Relaxed structures: I-43d Bi4Si3O12(110) on Fm-3m PbSe(110)

2 cells of Bi4Si3O12(110) on 6 of PbSe(110), with [001] along [1-1-1]; the film is strained by +4.0% and +4.0% in the plane and −1.5% along its normal. The learned potential PET-MAD placed the film on the substrate, for up to three pairs of terminations. DFT then relaxed up to 6 Å on each side of the interface, with the rest of the substrate held and the rest of the film rigid, and the same atoms of each slab alone.

The strained slab of I-43d Bi4Si3O12(110) alone (40 Bi, 120 O and 30 Si atoms), relaxed in r2SCAN+rVV10:
190
Lattice="8.6904 6.145 0 -8.6904 12.2901 0 0 0 32" pbc="T T F"
O 5.609 9.104 6.725
O -3.082 12.176 6.725
Bi 3.627 10.039 7.487
Bi -5.063 13.111 7.486
O 1.871 8.927 7.741
O -6.819 12 7.741
O 5.883 6.617 7.976
Si 5.915 8.242 8.048
O -2.807 9.689 7.976
Si -2.776 11.314 8.048
Bi -0.084 4.829 8.394
Bi -0.084 14.046 8.394
O 0.969 6.604 8.775
O 0.969 15.822 8.775
O -1.429 2.585 8.862
O 4.033 4.356 8.86
O -4.658 7.429 8.86
O 4.534 8.698 8.883
O -4.157 11.771 8.883
O -1.429 11.803 8.862
Si 1.171 8.201 9.019
Si -7.519 11.273 9.019
O 1.373 3.595 9.29
O 1.373 12.813 9.29
Bi 6.078 5.136 9.385
Bi -2.613 8.209 9.385
O -0.28 8.894 9.388
O -0.28 18.112 9.388
O 3.335 11.063 9.524
O -5.355 14.135 9.524
Si 2.985 3.468 9.707
Si 2.985 12.686 9.707
O -1.301 5.371 10.001
O -1.301 14.589 10.001
O 2.115 8.346 10.36
O -6.576 11.418 10.36
Bi -0.408 1.707 10.567
Bi -0.408 10.925 10.567
Bi 3.977 9.313 10.977
Bi -4.714 12.385 10.977
O 6.29 6.721 11.088
O -2.401 9.794 11.088
O 3.016 3.965 11.258
O 3.016 13.183 11.258
Si -1.699 4.971 11.541
Si -1.699 14.189 11.541
O -1.414 3.376 11.795
O -3.292 5.274 11.758
Bi 1.765 6.345 11.842
O -1.414 12.593 11.795
O -3.292 14.492 11.758
Bi 1.765 15.563 11.842
O 3.843 7.065 12.089
O -4.848 10.137 12.09
O 2.603 10.298 12.325
O -6.088 13.371 12.325
O -0.766 5.883 12.536
Si 5.342 6.531 12.459
Si -3.349 9.603 12.459
O -0.766 15.101 12.536
O 5.341 4.956 12.853
O -3.349 8.029 12.853
Bi 3.966 3.258 13.02
Bi 3.966 12.476 13.02
O 0.136 1.259 13.092
O 1.162 8.018 13.114
O 0.136 10.477 13.092
O -7.528 11.091 13.114
Si 1.513 9.61 13.316
Si -7.177 12.683 13.316
O 2.156 5.18 13.634
O 2.155 14.397 13.634
O 5.86 7.448 13.71
O -2.831 10.521 13.71
Bi -1.154 2.624 14.225
Bi -1.153 7.232 14.217
Bi -1.154 11.841 14.225
Bi -1.153 16.45 14.217
O -2.831 5.914 14.732
O -2.831 15.132 14.732
O 2.155 9.788 14.807
O -6.535 12.86 14.807
Si 1.514 5.005 15.125
Si 1.514 14.222 15.125
O 1.155 3.416 15.331
O 1.155 12.633 15.331
O 0.137 5.871 15.354
Bi 3.967 7.872 15.422
Bi -4.723 10.945 15.422
O 0.137 15.088 15.354
O 5.342 9.57 15.59
O -3.348 12.642 15.59
O -0.816 1.248 15.848
O -0.816 10.465 15.848
Si -3.342 5.015 16.004
Si -3.342 14.233 16.004
O 2.642 5.585 16.161
O -6.048 8.657 16.161
O 3.848 11.685 16.421
O -4.842 14.757 16.421
Bi 1.785 1.731 16.587
Bi 1.785 10.948 16.587
O 5.343 6.717 16.68
O -1.377 8.001 16.665
O -3.347 9.79 16.68
O -1.377 17.219 16.665
Si 6.96 6.517 16.887
Si -1.731 9.59 16.887
O 2.998 8.613 17.202
O -5.692 11.686 17.202
O -2.326 5.199 17.277
O -2.326 14.416 17.277
Bi 3.821 4.798 17.782
Bi -0.52 6.327 17.797
Bi -4.869 7.871 17.782
Bi -0.52 15.545 17.797
O 2.021 3.659 18.303
O 2.021 12.877 18.303
O 7.341 7.073 18.374
O -1.349 10.145 18.374
Si 2.615 8.06 18.69
Si -6.076 11.133 18.69
O 2.967 6.471 18.913
O 0.999 8.255 18.894
O -5.723 9.544 18.913
O -7.692 11.328 18.894
Bi 6.133 9.408 18.988
Bi -2.558 12.48 18.988
O -0.495 4.002 19.156
O -0.495 13.219 19.156
O -1.701 7.115 19.416
O -1.701 16.332 19.416
Si 0.986 3.479 19.556
Si 0.986 12.696 19.556
O 3.625 8.849 19.689
O -5.066 11.921 19.689
O 0.982 1.888 19.936
O 0.982 11.106 19.936
O 4.432 4.288 20.201
Bi 8.311 6.311 20.169
O -4.259 7.36 20.201
Bi -0.379 9.384 20.169
O -3.1 4.957 20.255
O -3.1 14.175 20.255
Si -2.847 6.564 20.448
Si -2.847 15.782 20.448
O 6.484 8.263 20.745
O -2.207 11.335 20.745
O 1.475 4.308 20.932
O 1.475 13.525 20.932
Bi 3.158 10.483 21.036
Bi -5.532 13.555 21.036
Bi 3.213 5.817 21.442
Bi -5.478 8.889 21.442
O 1.597 9.059 21.652
O -7.094 12.131 21.652
O -2.309 6.826 21.973
O -2.309 16.044 21.973
Si 6.014 8.398 22.299
Si -2.676 11.471 22.299
O 4.612 9.282 22.49
O -4.079 12.355 22.49
Bi -0.076 4.618 22.65
O 1.356 6.602 22.605
Bi -0.076 13.835 22.65
O 1.356 15.82 22.605
O 5.583 6.836 22.712
O -3.108 9.909 22.712
Si 1.179 8.198 22.994
Si -7.512 11.27 22.994
O 2.783 1.983 23.136
O -1.472 2.925 23.138
O 3.718 4.553 23.143
O -4.973 7.625 23.143
O 2.783 11.201 23.136
O -1.472 12.142 23.138
O -0.39 8.511 23.276
O -0.39 17.728 23.276
Bi 6.257 5.049 23.608
Bi -2.433 8.122 23.608
Si 2.82 3.444 23.968
O 1.276 3.954 24.044
Si 2.82 12.662 23.968
O 1.276 13.171 24.044
O 2.122 8.6 24.257
O -6.568 11.672 24.257
Bi 3.742 9.899 24.53
Bi -4.948 12.972 24.53
O 3.538 2.875 25.288
O 3.538 12.092 25.288
